Relaxed crystal structures

U2Co3Al (P63/mmc), relaxed in r2SCAN:
{"group": "P6_3/mmc", "cell": {"a": 5.203, "c": 7.462}, "sites": [["U", "4f", "1/3", "2/3", 0.073], ["Co", "6h", 0.828, 0.656, 0.25], ["Al", "2a", 0, 0, 0]]}
